Relaxed structures from a DFT study of these cases:
- an O vacancy with 2 N in place of 2 O beside it near the interface of amorphous Al2O3 on amorphous InGa3Zn2O8
- an O vacancy near the interface of amorphous Al2O3 on amorphous InGa3Zn2O8

They can include metastable forms and reference structures, such as a clean host or a free molecule. Learned potentials proposed many of the starting structures, and made any amorphous part.

A periodic cell (Al52Ga30In10N2O155Zn20, charge +2, net moment 2 μB), relaxed in r2SCAN:
269
Lattice="11 0 0 0 11 0 0 0 25.3497" pbc="T T T"
O 7.914 9.411 0.219
Ga 8.397 3.934 0.261
O 0.321 9.923 0.29
In 2.544 3.915 0.469
O 5.612 7.182 0.637
Zn 7.624 0.372 0.748
Zn 3.668 0.684 0.72
Ga 9.622 9.112 0.938
Ga 5.57 5.238 0.977
Ga 3.482 7.349 0.998
O 5.852 3.221 1.229
O 3.715 5.477 1.177
O 8.982 5.489 1.174
O 1.561 7.745 1.2
In 0.024 6.215 1.293
O 8.995 2.848 1.649
O 3.045 2.3 1.685
Zn 10.931 2.879 1.728
O 3.322 10.095 1.72
O 0.395 1.005 1.794
Zn 1.469 9.71 1.921
O 9.006 10.581 2.141
O 6.282 0.376 2.175
O 0.83 4.46 2.315
O 9.874 7.819 2.327
Ga 6.038 2.111 2.645
O 6.031 5.524 2.804
Zn 8.32 6.412 2.793
O 3.972 7.817 2.767
O 7.26 8.017 3.034
Ga 10.306 0.391 3.177
Zn 8.671 3.697 3.314
Ga 5.647 7.292 3.356
Ga 3.871 9.868 3.442
In 7.287 10.022 3.446
Ga 2.826 2.02 3.46
O 0.382 9.837 3.606
O 0.927 6.719 3.817
O 4.642 2.561 3.877
Zn 4.773 4.599 3.902
O 7.27 2.467 3.969
Ga 10.702 8.085 3.968
O 2.878 0.349 4.118
Ga 1.26 4.822 4.072
O 9.991 1.856 4.298
Zn 2.774 7.143 4.253
O 8.689 5.256 4.357
O 5.432 9.775 4.395
O 1.748 2.956 4.572
O 3.098 5.235 4.675
O 8.617 10.686 4.934
O 2.954 8.902 4.989
Zn 1.628 10.351 5.119
Ga 8.288 1.525 5.229
O 5.204 7.22 5.165
Ga 5.443 2.473 5.591
O 5.852 4.279 5.643
O 9.983 7.973 5.622
Zn 10.649 2.937 5.842
O 0.477 4.71 5.796
Ga 4.613 8.839 5.949
O 6.624 1.188 6.159
In 7.752 4.991 6.263
Zn 4.724 5.887 6.399
O 8.727 2.866 6.526
In 2.399 3.853 6.5
Zn 10.658 6.295 6.601
O 3.991 2.422 6.748
In 9.014 9.524 6.659
O 0.549 10.28 6.657
O 4.448 10.443 6.956
O 6.967 9.151 7.154
Ga 6.221 10.812 7.349
O 0.889 2.485 7.414
O 1.28 7.012 7.421
O 9.126 5.731 7.584
Zn 1.423 0.616 7.69
O 3.579 5.069 7.737
O 6.241 6.021 7.666
O 4.131 8.013 7.712
Ga 0.817 8.716 7.698
O 8.748 0.201 8.041
O 10.065 8.79 8.377
Ga 4.333 1.876 8.466
In 7.911 2.152 8.454
Ga 3.752 9.751 8.606
O 6.002 1.108 8.718
Zn 2.768 6.678 8.7
In 6.07 7.831 8.733
O 3.013 0.694 8.858
Ga 5.299 4.806 8.875
O 1.962 9.402 8.921
O 6.968 3.934 8.975
Ga 0.222 2.707 9.145
Zn 8.64 5 9.299
O 0.142 0.849 9.602
O 9.519 3.163 9.578
O 5.316 9.64 9.633
O 4.344 3.275 9.668
Ga 9.497 10.909 9.743
Ga 9.452 7.881 9.813
O 1.365 3.942 9.884
O 4.672 6.281 9.91
O 7.663 7.594 10.014
Zn 1.737 10.972 10.292
Zn 6.197 0.137 10.539
O 8.1 0.922 10.527
O 9.804 6.209 10.503
O 1.825 6.832 10.601
Ga 2.888 3.319 10.766
O 9.857 9.44 10.897
In 0.511 5.321 11.306
O 2.744 9.798 11.36
O 2.319 1.716 11.48
Zn 7.885 6.515 11.632
In 9.005 2.525 11.685
Ga 4.336 6.158 11.702
Ga 2.078 8.204 11.791
O 8.062 4.406 11.885
O 3.201 4.648 12.039
O 5.202 0.835 12.057
O 10.895 3.359 12.279
O 6.034 6.082 12.402
Zn 3.505 0.148 12.469
O 10.26 0.867 12.67
Ga 9.923 9.203 12.739
Ga 0.966 1.59 12.773
O 3.551 7.486 12.762
O 8.456 7.959 12.941
O 0.571 8.263 13.002
Al 6.823 4.65 13.069
Ga 6.091 1.665 13.388
O 7.896 1.872 13.425
O 5.579 3.459 13.404
O 0.186 5.576 13.416
O 1.888 0.146 13.578
Zn 3.705 3.864 13.708
Al 0.137 3.889 14.019
O 6.686 10.293 13.961
O 1.634 2.848 14.075
Ga 7.163 8.575 14.073
Ga 9.218 0.911 14.321
Al 0.568 7.023 14.31
O 9.655 10.025 14.385
Al 3.758 7.56 14.53
N 7.44 5.616 14.578
O 4.186 5.77 14.932
O 10.072 2.605 15.01
O 5.736 7.682 14.997
O 2.106 6.917 15.124
O 3.365 9.3 15.078
O 5.589 1.446 15.238
Al 2.005 10.524 15.176
O 10.27 7.37 15.455
Al 6.554 10.993 15.543
Al 5.836 5.849 15.59
O 3.449 3.506 15.664
Al 8.663 6.569 15.688
N 0.937 4.35 15.774
Al 2.637 5.322 15.837
Al 1.874 2.675 15.917
O 8.096 8.348 15.9
Al 9.945 9.108 15.928
O 8.225 0.382 16.033
O 2.289 1.001 16.138
O 0.652 9.771 16.079
Al 4.931 2.746 16.273
Al 9.683 3.457 16.506
O 5.867 4.226 16.482
O 8.988 5.075 16.596
O 5.755 9.852 16.569
Al 4.101 9.375 16.692
Al 6.439 8.213 16.871
O 8.048 2.819 17.055
O 6.874 6.412 17.109
O 4.402 7.724 17.199
Al 7.38 4.453 17.349
Al 8.085 1.178 17.621
O 2.816 5.429 17.6
O 2.957 10.191 17.629
O 4.43 1.969 17.746
Al 1.208 9.642 17.806
O 1.69 2.67 17.865
Al 2.813 1.004 18.01
O 10.278 3.368 18.182
Al 3.126 7.074 18.238
O 1.581 7.943 18.175
O 10.347 9.114 18.165
O 6.645 0.56 18.377
Al 1.59 4.421 18.45
O 9.557 0.818 18.518
O 0.296 5.61 18.518
O 7.043 8.532 18.511
O 1.061 0.278 18.628
Al 0.077 1.857 18.692
Al 7.456 6.824 18.948
Al 10.962 7.369 18.909
O 7.718 4.81 19.045
Al 9.649 4.982 19.045
O 9.217 6.795 18.956
Al 5.277 1.525 19.29
Al 9.641 10.246 19.403
Al 6.527 10.02 19.512
O 3.534 0.886 19.735
O 4.856 9.339 19.663
O 3.631 6.816 19.875
O 6.145 2.909 20.148
O 6.133 6.426 20.073
O 2.109 4.306 20.167
O 0.653 1.956 20.347
O 8.151 10.138 20.265
Al 1.173 0.176 20.538
Al 6.277 4.693 20.577
O 0.387 7.419 20.633
O 2.211 9.716 20.569
O 5.883 0.46 20.68
O 9.983 4.676 20.734
Al 5.096 7.833 20.682
Al 3.902 10.384 20.756
O 10.619 10.364 20.821
Al 3.144 5.551 20.971
Al 1.499 3.077 21.341
O 4.548 4.585 21.427
Al 6.747 1.812 21.532
O 6.47 8.648 21.514
Al 0.233 5.832 21.632
Al 1.872 8.174 21.568
O 3.763 8.333 21.892
Al 7.797 9.63 21.938
O 8.419 2.38 21.995
O 7.339 4.909 22.043
O 1.987 6.317 22.038
Al 9.007 4.237 22.195
O 1.204 0.408 22.315
O 2.859 2.463 22.308
O 0.625 4.062 22.466
O 4.069 10.953 22.521
Al 10.789 10.215 22.647
Al 4.3 3.396 22.72
O 9.903 6.063 22.777
O 9.266 9.087 22.752
O 7.273 0.152 22.875
O 5.787 2.469 22.876
O 0.955 8.838 23.047
Al 2.655 0.844 23.111
O 5.141 6.46 23.253
Al 8.616 1.421 23.506
Al 6.695 5.805 23.454
Al 4.343 7.964 23.503
Al 9.374 7.499 23.584
Al 5.536 10.855 23.557
O 10.109 0.522 23.894
O 9.384 3.783 23.969
O 7.697 7.147 24.047
Al 0.145 4.003 24.133
O 5.544 9.177 24.122
O 4.17 3.53 24.464
O 3.009 8.036 24.638
O 2.214 0.578 24.75
Al 5.823 2.631 24.809
O 6.729 4.612 24.825
Al 1.177 8.402 24.805
O 5.225 0.904 24.927
O 7.646 1.958 24.896
O 1.014 5.216 25.035
O 10.392 7.722 25.01
O 0.616 2.625 25.122
Al 6.708 8.231 25.087
Al 0.51 0.779 25.281

A periodic cell (Al52Ga30In10N2O155Zn20, charge +3, net moment 1 μB), relaxed in r2SCAN:
269
Lattice="11 0 0 0 11 0 0 0 25.3497" pbc="T T T"
O 7.897 9.49 0.244
Ga 8.348 3.999 0.346
O 0.34 10.003 0.284
In 2.538 3.955 0.524
Zn 7.63 0.438 0.689
Zn 3.728 0.698 0.732
O 5.589 7.265 0.707
Ga 9.623 9.173 0.938
Ga 5.544 5.281 1
Ga 3.504 7.424 0.981
O 5.914 3.248 1.235
O 3.702 5.539 1.179
O 9.036 5.512 1.193
O 1.574 7.812 1.198
In 0.062 6.277 1.312
O 3.094 2.314 1.691
O 8.984 2.852 1.657
Zn 10.911 2.939 1.72
O 3.359 10.104 1.717
O 0.438 1.08 1.808
Zn 1.497 9.754 1.914
O 6.292 0.393 2.133
O 9.03 10.633 2.136
O 0.886 4.477 2.279
O 9.871 7.86 2.312
Ga 6.023 2.114 2.642
O 6.017 5.526 2.821
Zn 8.341 6.413 2.81
O 3.957 7.827 2.796
O 7.274 8.007 3.047
Ga 10.337 0.424 3.161
Ga 2.824 1.993 3.449
Zn 8.669 3.62 3.37
Ga 5.647 7.302 3.36
In 7.296 10.027 3.388
Ga 3.88 9.839 3.451
O 0.398 9.861 3.592
O 0.909 6.713 3.778
O 4.633 2.549 3.878
Zn 4.769 4.598 3.931
Ga 10.709 8.112 3.939
O 7.235 2.419 4.01
O 2.885 0.325 4.123
Ga 1.269 4.807 4.058
O 9.943 1.851 4.296
Zn 2.753 7.134 4.261
O 8.68 5.22 4.35
O 5.457 9.739 4.379
O 1.739 2.939 4.545
O 3.083 5.228 4.698
O 8.57 10.647 4.947
O 2.976 8.875 5.02
Zn 1.644 10.312 5.125
O 5.241 7.163 5.182
Ga 8.255 1.469 5.267
Ga 5.432 2.423 5.585
O 9.943 7.938 5.562
O 5.815 4.238 5.664
Zn 10.616 2.917 5.82
O 0.452 4.673 5.763
Ga 4.67 8.784 5.945
O 6.602 1.156 6.233
In 7.705 4.965 6.224
O 8.698 2.831 6.546
In 2.381 3.817 6.488
Zn 4.688 5.873 6.451
Zn 10.597 6.255 6.509
In 8.921 9.421 6.624
O 0.487 10.232 6.617
O 3.96 2.369 6.726
O 4.452 10.363 6.96
O 6.896 9.03 7.163
O 1.228 6.975 7.296
O 0.857 2.421 7.352
Ga 6.224 10.727 7.399
O 9.07 5.739 7.534
Zn 1.405 0.561 7.606
Ga 0.732 8.658 7.635
O 6.21 5.912 7.718
O 4.106 7.89 7.728
O 3.54 5.018 7.777
O 8.621 0.101 8.034
O 9.975 8.653 8.322
Ga 4.287 1.778 8.426
In 7.845 2.098 8.45
Zn 2.649 6.618 8.604
Ga 3.709 9.636 8.565
O 2.956 0.603 8.799
O 5.951 1.029 8.758
In 6.024 7.706 8.818
Ga 5.29 4.711 8.935
O 1.91 9.3 8.854
Ga 0.184 2.637 9.073
O 6.961 3.857 9.115
Zn 8.602 4.97 9.217
O 9.498 3.129 9.539
O 0.069 0.788 9.558
O 4.321 3.168 9.644
O 5.277 9.539 9.592
Ga 9.423 10.854 9.715
O 1.343 3.86 9.784
Ga 9.357 7.748 9.767
O 4.819 6.132 10.085
O 7.605 7.359 10.126
Zn 1.66 10.876 10.198
Zn 6.168 0.022 10.519
O 8.067 0.889 10.53
O 9.79 6.091 10.497
O 1.798 6.709 10.485
Ga 2.829 3.221 10.68
O 9.79 9.346 10.8
In 0.524 5.23 11.287
O 2.61 9.687 11.288
O 2.344 1.592 11.415
In 9.064 2.532 11.602
Ga 2.011 8.07 11.67
Ga 4.273 5.929 11.795
Zn 7.974 6.244 11.769
O 3.061 4.511 12.024
O 8.024 4.318 12.121
O 5.252 0.158 12.188
O 0.014 3.333 12.208
Zn 3.418 10.966 12.425
O 10.189 0.95 12.582
Ga 9.936 9.039 12.598
Ga 0.956 1.53 12.681
O 3.458 7.379 12.713
O 5.84 5.552 12.815
O 8.492 7.815 12.948
O 0.535 8.113 12.924
O 5.288 2.764 13.101
Al 6.756 3.724 13.175
O 7.74 2.019 13.399
O 0.052 5.514 13.425
O 1.782 0.044 13.521
Ga 6.103 1.032 13.526
Zn 3.541 3.313 13.517
O 1.728 2.695 13.982
Al 0.28 3.844 14.005
O 9.629 9.998 14.112
Ga 9.231 1.053 14.233
Ga 7.532 8.732 14.208
Al 0.3 6.977 14.333
O 6.988 10.459 14.256
Al 5.697 6.066 14.493
Al 3.266 7.553 14.462
O 10.12 2.679 14.863
O 6.134 7.68 14.868
N 6.521 4.455 14.978
O 4.045 6 14.969
O 1.829 6.821 15.129
O 3.18 9.237 15.08
Al 1.949 10.6 15.169
O 5.76 1.306 15.412
O 3.552 3.516 15.614
O 10.295 7.659 15.606
Al 2.553 5.279 15.822
Al 9.876 9.496 15.803
Al 1.949 2.682 15.873
N 0.918 4.245 15.864
O 8.78 0.356 15.987
Al 6.795 10.937 16.013
O 2.499 1.028 16.076
O 8.183 8.646 16.095
O 6.146 3.959 16.219
O 0.57 10.053 16.151
Al 4.915 2.568 16.251
O 9.138 5.216 16.296
Al 10.117 3.721 16.37
O 5.653 9.711 16.449
Al 8.952 6.98 16.595
Al 4.014 9.341 16.656
Al 6.27 8.047 16.787
O 8.409 2.939 16.955
O 7.1 6.405 17.025
Al 7.648 4.563 17.134
O 4.381 7.7 17.15
Al 8.452 1.307 17.494
O 2.787 5.425 17.575
O 2.978 10.226 17.663
O 7.059 0.291 17.808
O 4.509 1.989 17.84
O 1.802 2.632 17.859
Al 1.199 9.736 17.866
Al 2.839 1.022 18.048
O 1.623 8.013 18.13
O 10.542 3.545 18.201
Al 3.116 7.049 18.192
Al 1.451 4.44 18.308
O 9.231 6.969 18.447
O 10.476 9.259 18.401
O 6.856 8.435 18.458
O 0.326 5.784 18.624
O 1.127 0.366 18.684
O 9.66 0.977 18.677
Al 0.198 1.947 18.728
O 7.927 4.884 18.856
Al 7.415 6.767 18.86
Al 0.012 7.532 18.91
Al 9.73 5.04 19.015
Al 6.575 10.133 19.214
Al 5.037 1.826 19.524
Al 9.634 10.364 19.504
O 4.949 9.478 19.744
O 3.662 6.89 19.838
O 3.483 0.933 19.855
O 6.136 6.384 20.027
O 2.084 4.362 20.09
O 6.189 0.715 20.234
O 6.013 3.135 20.243
O 8.094 9.986 20.173
O 0.668 2.044 20.407
O 2.089 9.735 20.532
Al 1.137 0.272 20.598
Al 5.164 7.89 20.631
O 9.892 4.9 20.734
O 0.218 7.554 20.672
Al 6.08 4.803 20.809
Al 3.781 10.284 20.799
Al 3.048 5.645 20.895
O 10.532 10.575 20.944
Al 1.519 3.201 21.334
O 4.41 4.74 21.549
Al 6.817 1.805 21.568
Al 0.15 5.958 21.635
Al 1.76 8.261 21.58
O 6.482 8.451 21.678
O 3.739 8.462 21.844
Al 7.712 9.626 21.888
O 8.442 2.535 21.989
O 1.91 6.436 21.962
O 7.279 5.038 22.133
Al 8.959 4.41 22.195
O 2.839 2.571 22.348
O 4.109 0.059 22.443
O 1.251 0.434 22.363
O 0.585 4.176 22.43
O 7.078 0.187 22.635
Al 10.733 10.328 22.719
Al 4.27 3.494 22.796
O 9.199 9.189 22.794
O 5.775 2.573 22.852
O 9.843 6.109 22.857
Al 2.696 0.931 23.116
O 0.891 8.909 23.062
O 5.075 6.513 23.375
Al 6.658 5.937 23.544
Al 4.325 8.055 23.467
Al 5.533 10.904 23.528
Al 8.906 1.921 23.609
Al 9.329 7.6 23.624
O 10.156 0.694 23.939
O 9.41 3.737 23.976
Al 0.186 4.102 24.124
O 7.681 7.232 24.15
O 5.499 9.252 24.155
O 4.186 3.577 24.531
O 2.989 8.115 24.612
O 2.274 0.656 24.76
Al 5.835 2.671 24.801
Al 1.171 8.472 24.809
O 5.247 0.954 24.9
O 7.653 2.033 24.857
O 6.741 4.704 24.873
O 1.035 5.309 25.026
O 10.384 7.803 25.025
O 0.66 2.716 25.12
Al 6.663 8.328 25.139
Al 0.576 0.856 25.3

A periodic cell (Al52Ga30In10N2O155Zn20, charge +3, net moment 1 μB), relaxed in r2SCAN:
269
Lattice="11 0 0 0 11 0 0 0 25.3497" pbc="T T T"
O 7.882 9.484 0.251
O 0.321 10.007 0.287
Ga 8.328 4.012 0.351
In 2.52 3.969 0.523
Zn 7.614 0.429 0.681
Zn 3.703 0.712 0.733
O 5.578 7.281 0.728
Ga 9.61 9.171 0.941
Ga 5.531 5.294 0.993
Ga 3.489 7.437 0.98
O 5.915 3.256 1.238
O 9.019 5.525 1.193
O 3.689 5.551 1.182
O 1.559 7.817 1.196
In 0.046 6.282 1.301
O 3.08 2.33 1.689
O 8.971 2.866 1.66
Zn 10.899 2.947 1.723
O 3.351 10.116 1.718
O 0.427 1.089 1.801
Zn 1.492 9.76 1.905
O 6.287 0.394 2.134
O 9.023 10.634 2.13
O 0.872 4.492 2.281
O 9.87 7.861 2.322
Ga 6.03 2.116 2.636
O 6.018 5.539 2.812
Zn 8.337 6.418 2.822
O 3.95 7.848 2.795
O 7.277 8.015 3.072
Ga 10.332 0.424 3.151
Ga 5.642 7.313 3.347
Ga 2.829 2.008 3.447
Zn 8.661 3.637 3.373
Ga 3.881 9.854 3.449
In 7.294 10.037 3.391
O 0.4 9.869 3.586
O 0.937 6.727 3.792
O 4.641 2.559 3.869
Zn 4.783 4.6 3.918
Ga 10.729 8.115 3.937
O 7.236 2.417 4.013
O 2.892 0.341 4.122
Ga 1.279 4.826 4.055
O 9.957 1.858 4.28
Zn 2.78 7.146 4.274
O 8.689 5.229 4.36
O 5.454 9.764 4.385
O 1.741 2.954 4.539
O 3.101 5.23 4.698
O 8.591 10.653 4.931
O 2.974 8.894 5.035
Zn 1.641 10.333 5.111
O 5.211 7.187 5.171
Ga 8.284 1.477 5.263
Ga 5.473 2.434 5.562
O 5.844 4.252 5.647
O 10.005 7.954 5.582
Zn 10.665 2.919 5.788
O 0.484 4.692 5.773
Ga 4.668 8.811 5.948
O 6.633 1.169 6.231
In 7.734 4.964 6.253
Zn 4.719 5.863 6.428
O 8.744 2.845 6.525
In 2.422 3.833 6.478
Zn 10.623 6.257 6.525
In 8.948 9.427 6.605
O 0.51 10.261 6.617
O 3.998 2.382 6.705
O 4.494 10.378 6.984
O 6.933 9.031 7.162
O 0.918 2.419 7.319
O 1.207 6.989 7.398
Ga 6.279 10.736 7.399
O 9.085 5.79 7.541
Zn 1.473 0.561 7.607
Ga 0.751 8.7 7.645
O 6.216 5.942 7.693
O 3.569 5.041 7.782
O 4.124 7.918 7.751
O 8.63 0.122 7.981
Ga 4.348 1.788 8.398
In 7.895 2.116 8.431
O 10 8.752 8.356
Zn 2.709 6.66 8.575
Ga 3.751 9.659 8.598
O 3.006 0.636 8.817
O 5.998 1.034 8.76
In 6.066 7.717 8.805
Ga 5.35 4.734 8.937
O 1.939 9.342 8.858
Ga 0.246 2.658 9.024
O 7.023 3.888 9.013
Zn 8.656 5.021 9.25
O 0.102 0.798 9.532
O 9.568 3.162 9.476
O 4.395 3.183 9.612
O 5.335 9.538 9.608
Ga 9.455 10.829 9.645
Ga 9.403 7.73 9.749
O 1.401 3.879 9.761
O 7.674 7.185 10.036
O 4.966 6.134 10.147
Zn 1.7 10.931 10.219
O 9.986 6.124 10.415
Zn 6.222 0.048 10.518
O 8.135 0.917 10.482
Ga 2.893 3.231 10.626
O 2.155 6.68 10.668
O 9.627 9.343 10.794
In 0.633 5.272 11.295
O 2.647 9.723 11.284
O 2.448 1.63 11.437
In 9.23 2.516 11.508
Ga 3.97 6.097 11.663
Zn 7.71 6.212 11.757
Ga 2.013 8.166 11.819
O 8.036 4.234 11.911
O 3.158 4.461 12.013
O 5.33 0.071 12.205
O 0.099 3.405 12.217
O 10.321 0.997 12.517
Zn 3.499 10.911 12.486
Ga 9.707 9.013 12.584
Ga 1.067 1.569 12.703
O 5.893 5.795 12.81
O 3.468 7.471 12.824
O 0.396 8.167 12.802
O 8.263 7.8 12.93
O 5.44 2.627 13.072
Al 6.973 3.493 13.063
O 7.869 1.931 13.403
Zn 3.654 3.126 13.371
O 0.275 5.599 13.448
O 1.859 0.087 13.54
Ga 6.202 0.901 13.575
N 6.156 4.989 13.871
O 1.843 2.762 13.992
Al 0.389 3.899 13.996
O 9.708 10.077 14.036
Ga 9.389 1.029 14.197
Ga 7.088 8.498 14.158
Al 0.351 7.146 14.28
O 6.987 10.315 14.251
Al 3.698 7.618 14.6
O 10.226 2.674 14.83
O 5.596 7.726 14.91
O 3.73 5.848 15.08
O 3.292 9.388 15.085
O 1.841 7.243 15.159
Al 1.961 10.618 15.195
Al 5.013 4.792 15.35
O 6.012 1.232 15.473
O 3.883 3.3 15.519
O 10.196 7.68 15.517
Al 9.814 9.513 15.711
N 0.942 4.301 15.843
Al 2.116 2.789 15.876
Al 2.15 5.681 15.908
O 8.864 0.27 15.975
O 8.011 8.586 15.966
Al 6.932 10.753 16.031
O 2.432 1.072 16.121
O 0.54 10.033 16.12
O 9.092 5.188 16.213
Al 10.111 3.717 16.328
Al 5.149 2.384 16.413
O 6.015 3.952 16.526
Al 8.853 6.957 16.495
O 5.643 9.738 16.592
Al 3.993 9.425 16.7
Al 6.133 7.99 16.766
O 8.442 2.891 16.858
O 7.032 6.377 16.945
Al 7.602 4.493 17.065
O 4.255 7.733 17.151
Al 8.494 1.276 17.45
O 2.68 5.51 17.596
O 2.899 10.226 17.703
O 7.173 0.206 17.818
Al 1.115 9.749 17.847
O 4.5 1.798 17.897
O 1.852 2.703 17.885
Al 2.784 1.017 18.059
O 10.54 3.558 18.16
O 1.531 8.03 18.166
Al 3.039 7.118 18.254
Al 1.444 4.455 18.388
O 9.184 6.955 18.358
O 6.785 8.366 18.447
O 10.405 9.285 18.411
O 1.078 0.396 18.67
O 9.639 1.024 18.706
Al 0.178 1.974 18.727
O 0.288 5.788 18.673
O 7.912 4.849 18.787
Al 7.37 6.706 18.792
Al 10.917 7.548 18.915
Al 9.69 5.027 18.99
Al 6.556 10.092 19.183
Al 9.584 10.399 19.514
Al 4.962 1.767 19.6
O 4.919 9.47 19.748
O 3.388 0.913 19.931
O 3.646 6.894 19.862
O 6.115 6.339 20.004
O 2.083 4.378 20.132
O 6.168 0.684 20.235
O 8.06 9.945 20.175
O 5.942 3.103 20.274
O 0.654 2.072 20.402
O 2.035 9.721 20.536
Al 1.13 0.292 20.589
Al 5.166 7.872 20.607
O 9.834 4.894 20.72
O 0.133 7.564 20.682
Al 6.04 4.779 20.814
Al 3.736 10.232 20.834
Al 3.029 5.667 20.939
O 10.502 10.613 20.944
Al 1.504 3.203 21.357
Al 6.792 1.782 21.572
O 4.386 4.754 21.586
Al 0.095 5.957 21.617
Al 1.685 8.268 21.58
O 6.458 8.411 21.689
O 3.711 8.471 21.842
Al 7.678 9.604 21.887
O 8.411 2.528 21.993
O 1.853 6.457 21.959
O 7.239 5.027 22.135
Al 8.921 4.405 22.193
O 1.228 0.449 22.359
O 2.818 2.58 22.376
O 0.546 4.185 22.425
O 4.083 0.049 22.462
O 7.051 0.171 22.636
Al 10.702 10.345 22.711
Al 4.257 3.491 22.816
O 9.172 9.193 22.793
O 5.753 2.554 22.866
O 9.803 6.104 22.854
Al 2.674 0.93 23.119
O 0.855 8.926 23.067
O 5.043 6.521 23.41
Al 6.631 5.946 23.538
Al 4.303 8.069 23.462
Al 5.511 10.908 23.54
Al 8.886 1.927 23.614
Al 9.306 7.603 23.621
O 10.135 0.7 23.943
O 9.383 3.739 23.978
Al 0.159 4.109 24.122
O 7.658 7.235 24.149
O 5.482 9.255 24.159
O 4.179 3.582 24.549
O 2.969 8.133 24.612
O 2.251 0.658 24.763
Al 5.823 2.667 24.81
Al 1.151 8.483 24.808
O 5.234 0.953 24.917
O 7.636 2.029 24.863
O 6.725 4.715 24.872
O 1.019 5.314 25.018
O 10.365 7.803 25.024
O 0.64 2.726 25.117
Al 6.645 8.33 25.139
Al 0.553 0.863 25.298
